Relaxed crystal structures

BaYO(BO3) (Pmma), relaxed in r2SCAN:
{"group": "Pmma", "cell": {"a": 7.288, "b": 4.21, "c": 6.664}, "sites": [["Ba", "2a", 0, 0, 0], ["Y", "2f", 0.25, 0.5, 0.3815], ["B", "2f", 0.25, 0.5, 0.7935], ["O", "2e", 0.25, 0, 0.296], ["O", "2f", 0.25, 0.5, 0.9997], ["O", "4j", 0.0865, 0.5, 0.6897]]}

BaYO(BO3) (Pnma), relaxed in r2SCAN:
{"group": "Pnma", "cell": {"a": 11.466, "b": 3.673, "c": 9.894}, "sites": [["Y", "4c", 0.1114, 0.25, 0.5705], ["Ba", "4c", 0.0857, 0.25, 0.1538], ["B", "4c", 0.2049, 0.25, 0.8586], ["O", "4c", 0.0847, 0.25, 0.8666], ["O", "4c", 0.2576, 0.25, 0.7327], ["O", "4c", 0.2727, 0.25, -0.0247], ["O", "4c", -0.007, 0.25, 0.3894]]}

BaYO(BO3) (P-62m), relaxed in r2SCAN:
{"group": "P-62m", "cell": {"a": 9.06, "c": 4.35}, "sites": [["Ba", "3f", 0.295, 0, 0], ["Y", "3g", 0.6088, 0, 0.5], ["O", "3f", 0.5915, 0, 0], ["B", "1b", 0, 0, 0.5], ["B", "2d", "1/3", "2/3", 0.5], ["O", "3g", 0.8497, 0, 0.5], ["O", "6k", 0.8037, 0.3059, 0.5]]}

SrYO(BO3) (P-62m), relaxed in r2SCAN:
{"group": "P-62m", "cell": {"a": 9.025, "c": 4.235}, "sites": [["Sr", "3f", 0.3086, 0, 0], ["Y", "3g", 0.6102, 0, 0.5], ["O", "3f", 0.5737, 0, 0], ["B", "1b", 0, 0, 0.5], ["B", "2d", "1/3", "2/3", 0.5], ["O", "3g", 0.8493, 0, 0.5], ["O", "6k", 0.8035, 0.3039, 0.5]]}

SrYO(BO3) (Pnma), relaxed in r2SCAN:
{"group": "Pnma", "cell": {"a": 10.925, "b": 3.643, "c": 9.628}, "sites": [["Y", "4c", 0.1097, 0.25, 0.5828], ["Sr", "4c", 0.0843, 0.25, 0.1561], ["B", "4c", 0.2059, 0.25, 0.8645], ["O", "4c", 0.0786, 0.25, 0.8606], ["O", "4c", 0.2701, 0.25, 0.7406], ["O", "4c", 0.2655, 0.25, -0.0093], ["O", "4c", 0.0019, 0.25, 0.3855]]}

BaYO(BO3) (Ama2), relaxed in r2SCAN:
{"group": "Ama2", "cell": {"a": 8.701, "b": 15.398, "c": 9.111}, "sites": [["Ba", "4b", 0.25, 0.0021, 0], ["Ba", "4b", 0.25, 0.1301, 0.4378], ["Ba", "4b", 0.25, 0.3544, 0.944], ["Y", "4a", 0, 0, 0.6824], ["Y", "8c", 0.001, 0.1915, 0.1013], ["B", "4a", 0, 0, 0.2877], ["B", "8c", -0.0037, 0.169, 0.7958], ["O", "4a", 0, 0, 0.4381], ["O", "4b", 0.25, 0.2058, 0.0698], ["O", "4b", 0.25, 0.3383, 0.6356], ["O", "4b", 0.25, 0.4973, 0.1654], ["O", "8c", -0.0039, 0.0974, 0.8874], ["O", "8c", 0.0096, 0.157, 0.646], ["O", "8c", 0.0164, 0.2486, 0.3536], ["O", "8c", 0.0652, 0.0679, 0.2142]]}

BaYO(BO3) (C2), relaxed in r2SCAN:
{"group": "C2", "cell": {"a": 15.113, "b": 9.241, "c": 6.841, "beta": 139.96}, "sites": [["Y", "2a", 0, 0.683, 0], ["Y", "4c", 0.1686, 0.1262, -0.0226], ["B", "2a", 0, 0.3066, 0], ["B", "4c", 0.1755, 0.8118, 0.0152], ["O", "2a", 0, 0.454, 0], ["O", "4c", 0.1034, 0.8949, 0.0249], ["O", "4c", 0.1634, 0.663, 0.0018], ["O", "4c", 0.2388, 0.3737, -0.0252], ["O", "4c", -0.0045, 0.2338, -0.1819], ["Ba", "2b", 0, 0.4838, 0.5], ["Ba", "4c", 0.1773, 0.9792, 0.5139], ["O", "2b", 0, 0.0574, 0.5], ["O", "4c", 0.1735, 0.6639, 0.519]]}

BaYO(BO3) (Pnma), relaxed in r2SCAN:
{"group": "Pnma", "cell": {"a": 6.549, "b": 6.953, "c": 9.028}, "sites": [["Y", "4a", 0, 0, 0], ["Ba", "4c", 0.0109, 0.25, 0.3932], ["B", "4c", 0.2123, 0.25, 0.7237], ["O", "4c", 0.9126, 0.25, 0.1294], ["O", "4c", 0.1854, 0.25, 0.8779], ["O", "8d", 0.2233, 0.0776, 0.6471]]}

BaYO(BO3) (C2/m), relaxed in r2SCAN:
{"group": "C2/m", "cell": {"a": 11.622, "b": 5.606, "c": 6.802, "beta": 118.36}, "sites": [["Y", "4i", 0.1589, 0, 0.0631], ["Ba", "4i", 0.4314, 0, 0.6659], ["B", "4i", 0.1632, 0, 0.6402], ["O", "4i", 0.164, 0, 0.441], ["O", "8j", 0.1679, 0.211, 0.7548], ["O", "4g", 0, 0.2408, 0]]}

BaYO(BO3) (Amm2), relaxed in r2SCAN:
{"group": "Amm2", "cell": {"a": 8.697, "b": 15.76, "c": 8.914}, "sites": [["Y", "4c", 0.251, 0, 0.678], ["Y", "8f", 0.2498, 0.1933, 0.1035], ["B", "4c", 0.2426, 0, 0.3009], ["B", "8f", 0.2528, 0.1649, 0.7942], ["O", "4c", 0.3185, 0, 0.4352], ["O", "8f", 0.2045, 0.0749, 0.2329], ["O", "8f", 0.2373, 0.0957, 0.8882], ["O", "8f", 0.2598, 0.1539, 0.6408], ["O", "8f", 0.261, 0.2544, 0.3538], ["Ba", "2a", 0, 0, 0.0278], ["Ba", "2b", 0.5, 0, 1.0017], ["Ba", "4d", 0, 0.15, 0.4398], ["Ba", "4e", 0.5, 0.1404, 0.4307], ["O", "2a", 0, 0, 0.6161], ["O", "2b", 0.5, 0, 0.7171], ["O", "4d", 0, 0.2071, 0.1022], ["O", "4e", 0.5, 0.1659, 0.1234]]}

BaYO(BO3) (P3121), relaxed in r2SCAN:
{"group": "P3_121", "cell": {"a": 9.01, "c": 13.041}, "sites": [["B", "3a", 0.0037, 0, "1/3"], ["O", "3a", 0.8516, 0, "1/3"], ["Y", "3a", 0.6079, 0, "1/3"], ["Y", "6c", 0.0019, 0.6195, 0.3327], ["O", "6c", 0.0104, 0.8655, 0.3768], ["B", "6c", 0.6671, 0.3368, 0.3331], ["O", "6c", 0.8071, 0.3143, 0.3243], ["O", "6c", 0.6899, 0.5, 0.3407], ["O", "6c", 0.5033, 0.1969, 0.3345], ["Ba", "3b", 0.271, 0, "5/6"], ["Ba", "6c", 0.0057, 0.2988, 0.8364], ["O", "3b", 0.6826, 0, "5/6"], ["O", "6c", -0.0063, 0.5905, 0.8339]]}

SrYO(BO3) (Amm2), relaxed in r2SCAN:
{"group": "Amm2", "cell": {"a": 8.45, "b": 15.532, "c": 8.703}, "sites": [["Y", "4c", 0.2491, 0, 0.678], ["Y", "8f", 0.2518, 0.192, 0.1105], ["B", "4c", 0.2304, 0, 0.3085], ["B", "8f", 0.2587, 0.1642, 0.7978], ["O", "4c", 0.3311, 0, 0.4311], ["O", "8f", 0.1796, 0.0758, 0.2452], ["O", "8f", 0.2284, 0.0947, 0.8933], ["O", "8f", 0.27, 0.1532, 0.6408], ["O", "8f", 0.2769, 0.2545, 0.36], ["Sr", "2a", 0, 0, 0.0455], ["Sr", "2b", 0.5, 0, 1.0012], ["Sr", "4d", 0, 0.1507, 0.445], ["Sr", "4e", 0.5, 0.1332, 0.4311], ["O", "2a", 0, 0, 0.588], ["O", "2b", 0.5, 0, 0.7267], ["O", "4d", 0, 0.2183, 0.1094], ["O", "4e", 0.5, 0.1442, 0.1401]]}

BaYO(BO3) (Amm2), relaxed in HSE06:
{"group": "Amm2", "cell": {"a": 8.682, "b": 15.744, "c": 8.914}, "sites": [["Y", "4c", 0.251, 0, 0.678], ["Y", "8f", 0.2497, 0.193, 0.1043], ["B", "4c", 0.2411, 0, 0.3011], ["B", "8f", 0.2534, 0.1649, 0.7948], ["O", "4c", 0.3174, 0, 0.435], ["O", "8f", 0.2026, 0.0748, 0.2335], ["O", "8f", 0.2378, 0.0958, 0.8882], ["O", "8f", 0.2603, 0.1541, 0.6417], ["O", "8f", 0.2617, 0.2545, 0.3546], ["Ba", "2a", 0, 0, 0.0288], ["Ba", "2b", 0.5, 0, -0.0004], ["Ba", "4d", 0, 0.1502, 0.4417], ["Ba", "4e", 0.5, 0.1398, 0.4305], ["O", "2a", 0, 0, 0.6171], ["O", "2b", 0.5, 0, 0.7166], ["O", "4d", 0, 0.2076, 0.1011], ["O", "4e", 0.5, 0.1648, 0.1251]]}

BaYO(BO3) (Pnma), relaxed in HSE06:
{"group": "Pnma", "cell": {"a": 11.409, "b": 3.67, "c": 9.969}, "sites": [["Y", "4c", 0.1127, 0.25, 0.566], ["Ba", "4c", 0.086, 0.25, 0.156], ["B", "4c", 0.2013, 0.25, 0.86], ["O", "4c", 0.0814, 0.25, 0.8732], ["O", "4c", 0.252, 0.25, 0.7341], ["O", "4c", 0.2718, 0.25, 0.974], ["O", "4c", 0.9912, 0.25, 0.3901]]}

BaYO(BO3) (P21/c), relaxed in HSE06:
{"group": "P2_1/c", "cell": {"a": 9.166, "b": 7.081, "c": 6.308, "beta": 99.78}, "sites": [["Ba", "4e", 0.1201, 0.0405, 0.2981], ["Y", "4e", 0.4616, 0.1238, 0.7225], ["B", "4e", 0.2342, 0.5876, 0.3602], ["O", "4e", 0.1275, 0.6777, 0.4478], ["O", "4e", 0.2022, 0.0675, 0.7267], ["O", "4e", 0.384, 0.638, 0.4107], ["O", "4e", 0.3943, 0.1083, 0.3661]]}
